Relaxed crystal structures

InGeO3 (P-31m), relaxed in r2SCAN+rVV10:
{"group": "P-31m", "cell": {"a": 5.31, "c": 5.935}, "sites": [["In", "2c", "1/3", "2/3", 0], ["Ge", "2e", 0, 0, 0.2969], ["O", "6k", 0.3183, 0, 0.1982]]}

MgIn2O4 (P4122), relaxed in r2SCAN+rVV10:
{"group": "P4_122", "cell": {"a": 6.256, "c": 8.862}, "sites": [["Mg", "4a", 0, 0.2368, 0], ["In", "4b", 0.5, 0.237, 0], ["In", "4c", 0.2485, 0.2485, 0.375], ["O", "8d", 0.2428, 0.0133, 0.9848], ["O", "8d", 0.244, 0.4748, 0.9948]]}
